Relaxed surfaces of Fe2O3 (Ia-3)

Miller indices refer to the conventional cell with roughly a = 9.4 Å. A slab's termination, or an adsorbate's site, needn't be the most stable one. Unless it was free, the lattice is the bulk crystal's, which may come from another functional.

A (111) slab with H2O added as an adsorbate (Fe64H2O97), relaxed in r2SCAN with the first 43 atoms held:
163
Lattice="13.2207 0 0 6.5217 11.5136 0 0 0 24.2074" pbc="T T F"
O 8.399 4.91 5.867
O 11.542 4.921 5.878
O 9.962 7.732 5.868
O 9.791 1.998 6.175
O 13.371 7.519 6.173
O 16.392 7.792 6.229
O 6.774 7.876 6.164
O 18.176 10.39 6.216
O 15.035 10.716 6.223
O 6.927 1.931 6.34
O 8.048 10.448 6.339
O 14.858 5.057 6.353
Fe 9.976 5.876 6.491
Fe 10.174 0.19 6.603
Fe 4.99 8.501 6.609
Fe 14.77 8.744 6.596
Fe 6.918 0.077 6.848
Fe 8.368 3.2 6.832
Fe 11.334 3.167 6.773
Fe 13.086 5.727 6.847
Fe 7.007 6.022 6.757
Fe 11.599 8.36 6.769
Fe 6.508 11.403 6.827
Fe 16.546 5.891 6.87
Fe 8.503 8.623 6.864
Fe 5.306 2.729 7.035
O 3.753 3.843 7.033
O 4.744 0.833 7.055
O 1.711 1.382 7.065
Fe 14.932 3.276 7.068
Fe 9.61 11.427 7.062
O 11.92 1.258 7.317
O 5.109 6.453 7.39
O 12.897 9.725 7.366
O 6.582 4.249 7.529
O 10.265 9.633 7.517
O 13.025 3.638 7.569
O 10.012 4.047 7.795
O 8.46 6.679 7.786
O 11.444 6.756 7.773
O 15.124 8.735 8.505
O 18.166 8.875 8.516
O 16.466 11.442 8.51
O 6.962 0.331 8.761
O 16.246 5.889 8.818
O 6.746 11.278 8.799
O 8.149 2.695 8.946
O 13.596 5.854 8.887
O 8.144 8.982 8.902
O 5.088 2.68 9.039
O 1.962 3.174 9.025
O 3.146 0.155 9.07
Fe 5.035 0.774 9.336
Fe 11.697 0.835 9.288
Fe 1.529 1.156 9.297
Fe 3.661 4.046 9.333
Fe 4.834 6.937 9.325
Fe 13.451 9.791 9.273
Fe 6.717 3.951 9.42
Fe 16.541 9.733 9.423
Fe 13.33 3.933 9.505
Fe 9.99 9.646 9.532
Fe 11.83 6.603 9.629
Fe 8.354 7.078 9.647
Fe 8.586 1.006 9.689
Fe 9.755 3.805 9.667
Fe 14.917 7.03 9.67
Fe 6.462 9.515 9.671
O 10.265 7.755 9.946
O 13.045 2.012 10.048
O 11.483 4.684 9.96
O 5.227 5.136 10.043
O 8.28 5.144 9.957
O 10.36 1.924 10.145
O 11.751 10.389 10.051
O 6.431 7.514 10.235
O 13.214 8.094 10.19
O 16.694 7.893 10.427
O 14.973 10.492 10.431
O 18.033 10.661 10.432
O 1.958 1.081 11.247
O 5.061 1.201 11.247
O 3.346 3.823 11.267
O 13.623 4.187 11.445
O 6.803 3.614 11.52
O 9.638 9.784 11.51
O 8.285 1.323 11.611
O 14.769 6.601 11.63
O 6.967 9.684 11.6
O 8.535 7.031 11.747
O 9.745 3.947 11.761
O 11.71 6.545 11.756
Fe 13.573 2.167 11.997
Fe 11.633 4.619 12.037
Fe 5.109 4.655 12.036
Fe 8.15 5.011 12.017
Fe 10.245 7.907 12.068
Fe 11.439 10.801 12.066
Fe 3.411 2.087 12.189
Fe 6.789 7.717 12.247
Fe 13.204 7.76 12.163
Fe 10.102 2.065 12.267
Fe 16.386 7.674 12.291
Fe 18.466 10.504 12.26
Fe 14.97 10.912 12.271
Fe 6.57 1.908 12.411
Fe 15.153 4.857 12.436
Fe 8.347 10.883 12.402
O 11.879 2.678 12.629
O 17.979 8.633 12.735
O 11.839 9.032 12.683
O 15.024 9.071 12.732
O 16.858 11.509 12.734
O 6.382 5.865 12.779
O 13.228 0.387 12.903
O 3.733 5.889 12.886
O 13.124 11.331 12.901
O 3.587 0.248 13.182
O 1.829 2.835 13.203
O 4.893 3.007 13.201
O 11.594 4.934 13.9
O 8.569 5.054 13.909
O 10.014 7.673 13.987
O 13.4 7.483 14.122
O 6.947 8.06 14.125
O 9.79 2.184 14.18
O 7.17 1.966 14.254
O 14.85 5.291 14.297
O 8.115 10.411 14.303
Fe 14.675 8.869 14.647
Fe 10.41 0.23 14.671
Fe 4.959 8.464 14.678
Fe 6.8 0.067 14.848
Fe 0.17 0.206 14.817
Fe 8.434 3.371 14.927
Fe 13.003 5.695 14.942
Fe 3.517 5.825 14.851
Fe 6.931 5.98 14.859
O 16.256 7.899 14.927
Fe 11.641 8.521 14.927
O 18.342 10.316 14.905
O 15.222 11.026 14.923
Fe 11.499 3.16 14.996
Fe 8.599 8.674 15.002
Fe 3.384 0.083 15.093
Fe 5.237 2.92 15.081
Fe 14.993 3.153 15.094
Fe 9.973 5.924 15.175
O 11.931 1.329 15.332
O 5.189 6.586 15.337
O 13.064 9.77 15.34
O 3.579 3.958 15.443
O 5.037 1.044 15.468
O 1.846 1.23 15.46
O 6.705 4.11 15.514
O 10.282 9.759 15.547
O 13.259 3.796 15.585
O 11.658 6.747 15.842
O 10.017 4.1 15.879
O 8.403 6.811 15.89
O 7.915 9.069 17.036
H 7.981 8.103 17.197
H 8.674 9.463 17.484

A (111) slab with H2O added as an adsorbate (Fe64H2O97), relaxed in r2SCAN with the first 43 atoms held:
163
Lattice="13.2207 0 0 6.5217 11.5136 0 0 0 24.2074" pbc="T T F"
O 8.399 4.91 5.867
O 11.542 4.921 5.878
O 9.962 7.732 5.868
O 9.791 1.998 6.175
O 13.371 7.519 6.173
O 16.392 7.792 6.229
O 6.774 7.876 6.164
O 18.176 10.39 6.216
O 15.035 10.716 6.223
O 6.927 1.931 6.34
O 8.048 10.448 6.339
O 14.858 5.057 6.353
Fe 9.976 5.876 6.491
Fe 10.174 0.19 6.603
Fe 4.99 8.501 6.609
Fe 14.77 8.744 6.596
Fe 6.918 0.077 6.848
Fe 8.368 3.2 6.832
Fe 11.334 3.167 6.773
Fe 13.086 5.727 6.847
Fe 7.007 6.022 6.757
Fe 11.599 8.36 6.769
Fe 6.508 11.403 6.827
Fe 16.546 5.891 6.87
Fe 8.503 8.623 6.864
Fe 5.306 2.729 7.035
O 3.753 3.843 7.033
O 4.744 0.833 7.055
O 1.711 1.382 7.065
Fe 14.932 3.276 7.068
Fe 9.61 11.427 7.062
O 11.92 1.258 7.317
O 5.109 6.453 7.39
O 12.897 9.725 7.366
O 6.582 4.249 7.529
O 10.265 9.633 7.517
O 13.025 3.638 7.569
O 10.012 4.047 7.795
O 8.46 6.679 7.786
O 11.444 6.756 7.773
O 15.124 8.735 8.505
O 18.166 8.875 8.516
O 16.466 11.442 8.51
O 6.971 0.334 8.753
O 16.244 5.883 8.814
O 6.743 11.275 8.796
O 8.146 2.704 8.948
O 13.591 5.843 8.889
O 8.143 8.982 8.901
O 5.089 2.686 9.031
O 1.961 3.17 9.027
O 3.147 0.158 9.071
Fe 5.04 0.776 9.32
Fe 11.696 0.833 9.297
Fe 1.527 1.153 9.296
Fe 3.661 4.044 9.326
Fe 4.836 6.936 9.322
Fe 13.455 9.788 9.268
Fe 6.719 3.959 9.422
Fe 16.547 9.736 9.428
Fe 13.327 3.915 9.519
Fe 10.001 9.638 9.528
Fe 11.817 6.596 9.633
Fe 8.361 7.083 9.647
Fe 8.585 1.012 9.683
Fe 9.755 3.809 9.67
Fe 14.912 7.023 9.653
Fe 6.458 9.517 9.667
O 11.479 4.681 9.966
O 5.226 5.136 10.046
O 8.287 5.154 9.968
O 10.262 7.75 9.951
O 11.763 10.395 10.037
O 10.356 1.93 10.14
O 13.047 1.996 10.064
O 6.433 7.506 10.231
O 13.204 8.084 10.18
O 16.686 7.884 10.414
O 14.971 10.488 10.426
O 18.032 10.667 10.451
O 5.098 1.222 11.214
O 1.952 1.068 11.254
O 3.344 3.825 11.262
O 6.813 3.634 11.528
O 13.61 4.173 11.453
O 9.665 9.795 11.49
O 8.278 1.331 11.601
O 14.76 6.59 11.62
O 6.96 9.674 11.579
O 9.74 3.946 11.781
O 11.685 6.537 11.781
O 8.535 7.044 11.772
Fe 13.571 2.1 12.047
Fe 11.637 4.599 12.048
Fe 5.11 4.667 12.036
Fe 8.158 5.026 12.029
Fe 11.458 10.817 12.05
Fe 13.194 7.742 12.138
Fe 10.226 7.928 12.112
Fe 3.424 2.091 12.173
Fe 6.781 7.727 12.239
Fe 10.093 2.059 12.269
Fe 16.369 7.662 12.271
Fe 18.464 10.509 12.299
Fe 14.969 10.908 12.259
Fe 6.573 1.922 12.401
Fe 15.143 4.838 12.422
Fe 8.344 10.865 12.352
O 11.875 2.631 12.606
O 10.306 0.01 12.726
O 17.957 8.616 12.71
O 11.861 9.035 12.665
O 15.017 9.065 12.733
O 6.381 5.874 12.797
O 3.72 5.886 12.886
O 13.136 11.338 12.895
O 13.248 0.307 13.017
O 3.693 0.323 13.153
O 1.829 2.824 13.196
O 4.9 3.025 13.194
O 11.603 4.878 13.908
O 8.578 5.103 13.936
O 10.013 7.794 14.045
O 13.381 7.462 14.117
O 6.889 8.112 14.106
O 9.796 2.192 14.201
O 8.414 10.378 14.155
O 7.16 1.978 14.261
O 14.834 5.265 14.29
Fe 14.663 8.888 14.642
Fe 10.384 0.241 14.673
Fe 4.889 8.441 14.653
Fe 6.783 0.07 14.837
Fe 3.494 5.804 14.847
Fe 11.689 8.42 14.844
O 18.199 10.288 14.841
Fe 8.434 3.391 14.932
Fe 12.996 5.648 14.94
Fe 6.903 5.998 14.862
O 16.21 7.878 14.939
O 15.188 11.019 14.941
Fe 0.174 0.027 15.014
Fe 3.336 0.148 15.032
Fe 5.242 2.919 15.072
Fe 11.489 3.131 15.05
Fe 14.981 3.142 15.084
Fe 9.92 5.969 15.217
Fe 8.39 8.722 15.169
O 5.161 6.583 15.333
O 13.012 9.756 15.322
O 1.847 1.241 15.441
O 11.935 1.28 15.378
O 3.575 3.944 15.437
O 5.024 1.04 15.475
O 6.703 4.131 15.507
O 13.253 3.769 15.612
O 11.649 6.71 15.835
O 10.282 9.784 15.827
O 9.999 4.125 15.899
O 8.36 6.916 15.892
O 7.326 10.061 16.304
H 10.595 9.861 16.736
H 6.782 9.8 17.053

A (111) slab with H2O added as an adsorbate (Fe64H2O97), relaxed in r2SCAN with the first 46 atoms held:
163
Lattice="13.2207 0 0 6.5217 11.5136 0 0 0 24.2074" pbc="T T F"
O 10.033 4.088 5.882
O 11.66 6.76 5.878
O 8.426 6.904 5.867
O 13.258 3.782 6.162
O 6.707 4.12 6.197
O 10.255 9.711 6.193
O 5.004 1.017 6.251
O 1.837 1.242 6.262
O 3.601 3.931 6.271
O 11.916 1.3 6.377
O 5.184 6.588 6.373
O 13.074 9.778 6.354
Fe 9.992 5.92 6.548
Fe 3.337 0.045 6.619
Fe 5.262 2.903 6.648
Fe 14.996 3.168 6.636
Fe 11.522 3.146 6.806
Fe 8.432 3.37 6.785
Fe 13.008 5.702 6.774
Fe 11.651 8.515 6.828
Fe 8.665 8.598 6.77
Fe 6.705 0.076 6.858
Fe 0.196 0.239 6.905
Fe 3.541 5.77 6.86
Fe 6.95 5.99 6.871
O 16.295 7.902 7.015
O 18.316 10.325 7.023
Fe 10.385 0.275 7.096
Fe 5.015 8.439 7.09
Fe 14.657 8.865 7.097
O 15.208 10.947 7.069
O 7.125 1.972 7.44
O 14.875 5.267 7.412
O 8.102 10.398 7.373
O 9.737 2.138 7.529
O 13.423 7.464 7.571
O 6.949 8.062 7.6
O 11.6 4.994 7.819
O 8.564 5.052 7.796
O 10.03 7.63 7.78
O 3.556 0.251 8.534
O 1.844 2.834 8.528
O 4.884 2.993 8.531
O 13.296 0.432 8.809
O 3.735 5.798 8.827
O 13.047 11.382 8.774
O 6.383 5.861 8.935
O 10.368 0.052 9.047
O 11.865 2.703 8.995
O 11.851 9.015 9.006
O 18.015 8.58 9.052
O 14.937 9.036 9.055
Fe 6.559 1.922 9.295
Fe 15.165 4.842 9.293
Fe 8.349 10.871 9.292
Fe 16.366 7.647 9.367
Fe 18.477 10.491 9.402
Fe 14.952 10.933 9.356
Fe 3.401 2.098 9.527
Fe 10.104 2.068 9.469
Fe 6.79 7.709 9.493
Fe 13.237 7.774 9.583
Fe 11.415 10.78 9.623
Fe 13.557 2.18 9.706
Fe 5.118 4.644 9.697
Fe 11.637 4.644 9.685
Fe 8.157 5.024 9.708
Fe 10.249 7.886 9.703
O 9.752 3.963 9.955
O 11.722 6.554 9.99
O 8.529 7.021 9.989
O 8.26 1.316 10.071
O 14.785 6.568 10.103
O 6.977 9.707 10.097
O 6.823 3.616 10.192
O 9.643 9.771 10.198
O 13.605 4.18 10.263
O 5.058 1.202 10.438
O 1.982 1.077 10.473
O 3.343 3.8 10.489
O 16.673 7.888 11.278
O 14.962 10.517 11.256
O 18.052 10.691 11.255
O 10.348 1.926 11.539
O 6.431 7.535 11.474
O 13.221 8.075 11.539
O 13.026 2.018 11.632
O 11.749 10.363 11.625
O 5.247 5.111 11.668
O 11.485 4.675 11.771
O 8.285 5.151 11.794
O 10.247 7.733 11.803
Fe 8.571 0.987 12.001
Fe 6.459 9.55 12.026
Fe 9.744 3.804 12.056
Fe 11.842 6.591 12.113
Fe 14.974 6.992 12.091
Fe 13.323 3.93 12.22
Fe 8.309 7.062 12.153
Fe 9.999 9.634 12.187
Fe 16.532 9.751 12.245
Fe 5.052 0.762 12.276
Fe 1.554 1.168 12.349
Fe 6.721 3.928 12.308
Fe 4.828 6.939 12.334
Fe 11.688 0.838 12.409
Fe 3.669 4.05 12.424
Fe 13.462 9.772 12.426
O 3.202 0.217 12.7
O 5.102 2.628 12.698
O 8.148 2.674 12.744
O 1.952 3.125 12.695
O 13.62 5.847 12.847
O 8.147 8.997 12.79
O 6.913 0.323 12.94
O 6.795 11.315 12.894
O 16.312 5.86 12.961
O 15.125 8.734 13.213
O 18.172 8.995 13.167
O 16.442 11.462 13.206
O 9.978 4.048 13.927
O 11.411 6.719 13.948
O 8.264 6.735 14.065
O 13.037 3.661 14.157
O 6.577 4.229 14.171
O 5.215 6.675 14.193
O 10.253 9.617 14.174
O 12.875 9.702 14.334
O 11.923 1.282 14.363
Fe 14.971 3.274 14.643
O 3.767 3.77 14.637
Fe 5.281 2.612 14.691
Fe 9.591 11.47 14.675
Fe 6.876 0.059 14.844
O 1.694 1.389 14.81
Fe 8.571 8.623 14.803
Fe 6.542 11.44 14.848
O 4.73 0.787 14.948
Fe 8.386 3.181 14.926
Fe 11.341 3.183 14.942
Fe 13.145 5.699 14.914
Fe 11.609 8.33 14.94
Fe 3.553 5.785 15.038
Fe 4.882 8.546 15.04
Fe 10.165 0.187 15.107
Fe 14.774 8.737 15.112
Fe 6.823 5.85 15.156
O 6.963 1.925 15.345
Fe 9.944 5.867 15.252
O 14.925 5.052 15.397
O 8.043 10.409 15.358
O 13.367 7.504 15.538
O 16.396 7.826 15.491
O 18.176 10.429 15.492
O 15.008 10.715 15.473
O 9.813 1.997 15.559
O 11.531 4.918 15.848
O 6.726 8 15.826
O 8.397 4.865 15.905
O 9.97 7.724 15.864
O 5.122 5.57 16.344
H 6.822 8.285 16.742
H 5.075 5.007 17.122

A (111) slab with NH3 added as an adsorbate (Fe64H3NO96), relaxed in r2SCAN with the first 46 atoms held:
164
Lattice="13.2207 0 0 6.5217 11.5136 0 0 0 24.2074" pbc="T T F"
O 10.033 4.088 5.882
O 11.66 6.76 5.878
O 8.426 6.904 5.867
O 13.258 3.782 6.162
O 6.707 4.12 6.197
O 10.255 9.711 6.193
O 5.004 1.017 6.251
O 1.837 1.242 6.262
O 3.601 3.931 6.271
O 11.916 1.3 6.377
O 5.184 6.588 6.373
O 13.074 9.778 6.354
Fe 9.992 5.92 6.548
Fe 3.337 0.045 6.619
Fe 5.262 2.903 6.648
Fe 14.996 3.168 6.636
Fe 11.522 3.146 6.806
Fe 8.432 3.37 6.785
Fe 13.008 5.702 6.774
Fe 11.651 8.515 6.828
Fe 8.665 8.598 6.77
Fe 6.705 0.076 6.858
Fe 0.196 0.239 6.905
Fe 3.541 5.77 6.86
Fe 6.95 5.99 6.871
O 16.295 7.902 7.015
O 18.316 10.325 7.023
Fe 10.385 0.275 7.096
Fe 5.015 8.439 7.09
Fe 14.657 8.865 7.097
O 15.208 10.947 7.069
O 7.125 1.972 7.44
O 14.875 5.267 7.412
O 8.102 10.398 7.373
O 9.737 2.138 7.529
O 13.423 7.464 7.571
O 6.949 8.062 7.6
O 11.6 4.994 7.819
O 8.564 5.052 7.796
O 10.03 7.63 7.78
O 3.556 0.251 8.534
O 1.844 2.834 8.528
O 4.884 2.993 8.531
O 13.296 0.432 8.809
O 3.735 5.798 8.827
O 13.047 11.382 8.774
O 6.391 5.868 8.938
O 11.867 2.702 8.998
O 11.849 9.019 9
O 10.374 0.048 9.05
O 18.018 8.568 9.051
O 14.944 9.029 9.051
Fe 6.562 1.926 9.297
Fe 15.151 4.846 9.28
Fe 8.337 10.878 9.303
Fe 16.372 7.642 9.375
Fe 18.472 10.476 9.408
Fe 14.949 10.931 9.353
Fe 3.395 2.078 9.512
Fe 10.101 2.069 9.476
Fe 6.778 7.718 9.499
Fe 13.23 7.774 9.571
Fe 11.417 10.785 9.622
Fe 13.567 2.184 9.709
Fe 11.628 4.635 9.688
Fe 5.133 4.655 9.687
Fe 8.176 5.01 9.719
Fe 10.253 7.893 9.695
O 9.755 3.957 9.96
O 11.716 6.55 9.986
O 8.529 7.02 9.996
O 8.255 1.308 10.063
O 14.782 6.572 10.097
O 6.969 9.702 10.109
O 6.818 3.623 10.207
O 9.635 9.771 10.188
O 13.605 4.187 10.264
O 5.062 1.224 10.448
O 1.987 1.081 10.484
O 3.352 3.802 10.45
O 14.911 10.492 11.236
O 16.686 7.866 11.289
O 18.014 10.611 11.268
O 10.341 1.899 11.524
O 6.43 7.531 11.501
O 13.205 8.072 11.528
O 13.056 2.037 11.631
O 11.736 10.372 11.607
O 5.25 5.135 11.686
O 11.48 4.67 11.78
O 8.318 5.146 11.818
O 10.26 7.754 11.794
Fe 8.564 0.972 12
Fe 9.774 3.773 12.143
Fe 11.833 6.589 12.101
Fe 14.936 7.004 12.063
Fe 8.329 7.082 12.09
Fe 6.46 9.584 12.072
Fe 13.306 3.926 12.232
Fe 9.992 9.658 12.175
Fe 16.496 9.725 12.248
Fe 5.04 0.788 12.283
Fe 11.711 0.806 12.333
Fe 6.747 3.939 12.322
Fe 3.678 4.038 12.315
Fe 1.532 1.145 12.4
Fe 4.845 6.96 12.404
Fe 13.436 9.779 12.415
O 3.209 0.207 12.693
O 8.139 2.661 12.734
O 2.004 3.195 12.717
O 5.019 2.664 12.759
O 13.607 5.846 12.846
O 8.156 9.005 12.789
O 6.797 11.304 12.845
O 6.869 0.337 12.936
O 16.301 5.869 12.937
O 15.099 8.702 13.209
O 18.172 8.885 13.234
O 16.319 11.385 13.185
O 11.4 6.704 13.943
O 10.032 3.934 14.017
O 8.313 6.771 13.998
O 11.777 1.179 14.164
O 13.042 3.615 14.159
O 6.602 4.237 14.175
O 10.238 9.64 14.188
O 12.845 9.693 14.305
O 5.179 6.528 14.426
Fe 14.995 3.308 14.63
O 1.701 1.416 14.677
Fe 5.262 2.648 14.74
Fe 9.57 11.474 14.673
Fe 6.83 0.078 14.844
Fe 8.56 8.685 14.794
O 3.822 3.876 14.939
Fe 13.085 5.708 14.904
Fe 3.374 5.825 14.867
Fe 11.582 8.333 14.934
O 4.71 0.805 14.976
Fe 8.457 3.147 14.969
Fe 6.985 5.902 14.979
Fe 10.111 0.152 15.069
Fe 4.861 8.573 15.118
Fe 14.725 8.743 15.108
Fe 13.16 0.168 15.158
Fe 11.51 3.024 15.168
O 6.962 1.941 15.34
Fe 10.009 5.828 15.271
O 14.853 5.075 15.37
O 7.988 10.462 15.37
O 13.325 7.511 15.549
O 16.354 7.805 15.497
O 14.939 10.695 15.478
O 9.795 1.913 15.64
O 18.113 10.436 15.561
O 9.946 7.72 15.843
O 8.409 4.895 15.894
O 11.563 4.915 15.888
O 6.712 7.952 15.86
N 12.643 1.717 16.504
H 6.908 8.249 16.757
H 13.425 2.123 17.015
H 12.003 1.388 17.223

A (111) slab with NH3 added as an adsorbate (Fe64H3NO96), relaxed in r2SCAN with the first 46 atoms held:
164
Lattice="13.2207 0 0 6.5217 11.5136 0 0 0 24.2074" pbc="T T F"
O 10.033 4.088 5.882
O 11.66 6.76 5.878
O 8.426 6.904 5.867
O 13.258 3.782 6.162
O 6.707 4.12 6.197
O 10.255 9.711 6.193
O 5.004 1.017 6.251
O 1.837 1.242 6.262
O 3.601 3.931 6.271
O 11.916 1.3 6.377
O 5.184 6.588 6.373
O 13.074 9.778 6.354
Fe 9.992 5.92 6.548
Fe 3.337 0.045 6.619
Fe 5.262 2.903 6.648
Fe 14.996 3.168 6.636
Fe 11.522 3.146 6.806
Fe 8.432 3.37 6.785
Fe 13.008 5.702 6.774
Fe 11.651 8.515 6.828
Fe 8.665 8.598 6.77
Fe 6.705 0.076 6.858
Fe 0.196 0.239 6.905
Fe 3.541 5.77 6.86
Fe 6.95 5.99 6.871
O 16.295 7.902 7.015
O 18.316 10.325 7.023
Fe 10.385 0.275 7.096
Fe 5.015 8.439 7.09
Fe 14.657 8.865 7.097
O 15.208 10.947 7.069
O 7.125 1.972 7.44
O 14.875 5.267 7.412
O 8.102 10.398 7.373
O 9.737 2.138 7.529
O 13.423 7.464 7.571
O 6.949 8.062 7.6
O 11.6 4.994 7.819
O 8.564 5.052 7.796
O 10.03 7.63 7.78
O 3.556 0.251 8.534
O 1.844 2.834 8.528
O 4.884 2.993 8.531
O 13.296 0.432 8.809
O 3.735 5.798 8.827
O 13.047 11.382 8.774
O 6.39 5.87 8.932
O 11.87 2.699 9.004
O 11.85 9.024 9
O 10.375 0.047 9.054
O 18.019 8.581 9.056
O 14.942 9.037 9.055
Fe 6.561 1.924 9.298
Fe 15.151 4.844 9.278
Fe 8.342 10.875 9.304
Fe 16.373 7.647 9.372
Fe 18.478 10.488 9.428
Fe 14.952 10.932 9.362
Fe 3.394 2.074 9.51
Fe 10.111 2.059 9.473
Fe 6.78 7.72 9.5
Fe 13.233 7.78 9.569
Fe 11.418 10.788 9.635
Fe 13.565 2.175 9.722
Fe 11.635 4.64 9.685
Fe 5.129 4.651 9.679
Fe 8.155 5.016 9.704
Fe 10.257 7.903 9.693
O 9.75 3.95 9.95
O 11.729 6.555 9.983
O 8.534 7.033 9.984
O 8.263 1.313 10.069
O 14.777 6.572 10.085
O 6.975 9.708 10.12
O 6.812 3.616 10.187
O 9.643 9.779 10.198
O 13.608 4.174 10.268
O 3.339 3.794 10.445
O 1.973 1.081 10.493
O 5.06 1.223 10.456
O 16.674 7.878 11.285
O 14.959 10.516 11.265
O 18.048 10.652 11.292
O 6.43 7.523 11.488
O 13.224 8.093 11.527
O 10.352 1.907 11.552
O 11.746 10.382 11.627
O 13.04 2.015 11.659
O 5.235 5.124 11.66
O 11.471 4.676 11.763
O 8.274 5.149 11.759
O 10.274 7.757 11.779
Fe 8.574 0.985 12.001
Fe 9.732 3.793 12.047
Fe 14.936 7.016 12.049
Fe 11.837 6.593 12.098
Fe 8.351 7.088 12.081
Fe 6.463 9.559 12.073
Fe 13.309 3.929 12.225
Fe 9.992 9.648 12.201
Fe 5.043 0.789 12.296
Fe 3.66 4.036 12.306
Fe 6.723 3.955 12.328
Fe 16.53 9.73 12.268
Fe 11.7 0.821 12.443
Fe 1.528 1.15 12.409
Fe 4.837 6.942 12.386
Fe 13.454 9.79 12.431
O 3.199 0.213 12.689
O 8.125 2.677 12.718
O 1.989 3.164 12.715
O 5.022 2.672 12.758
O 13.596 5.854 12.824
O 8.146 8.99 12.802
O 6.901 0.346 12.943
O 16.252 5.839 12.893
O 6.77 11.307 12.954
O 15.12 8.726 13.222
O 18.181 8.879 13.21
O 16.43 11.438 13.217
O 9.964 4.028 13.914
O 8.471 6.685 13.935
O 11.427 6.738 13.946
O 13.016 3.643 14.135
O 6.613 4.265 14.195
O 10.25 9.634 14.173
O 5.115 6.445 14.307
O 12.867 9.72 14.326
O 11.882 1.269 14.376
Fe 14.995 3.296 14.634
O 1.743 1.421 14.74
Fe 5.259 2.672 14.736
Fe 9.605 11.461 14.664
Fe 6.847 0.087 14.849
Fe 3.353 5.829 14.842
O 4.739 0.802 14.944
Fe 8.368 3.218 14.947
Fe 11.322 3.17 14.918
O 3.798 3.865 14.934
Fe 13.083 5.722 14.886
Fe 11.594 8.363 14.934
Fe 8.503 8.636 14.877
Fe 7.007 6.025 14.96
Fe 19.72 11.481 15.04
Fe 10.127 0.181 15.111
Fe 4.973 8.506 15.104
Fe 14.779 8.735 15.121
Fe 9.972 5.891 15.244
O 6.951 1.955 15.36
O 14.833 5.067 15.359
O 8.058 10.435 15.384
O 13.357 7.523 15.541
O 16.397 7.771 15.49
O 18.12 10.388 15.518
O 14.978 10.719 15.49
O 9.795 2.002 15.583
O 6.764 7.878 15.559
O 11.522 4.905 15.842
O 8.405 4.934 15.887
O 9.965 7.746 15.865
N 13.248 0.657 17.116
H 0.939 1.036 17.349
H 12.54 1.311 17.433
H 6.429 11.309 17.636
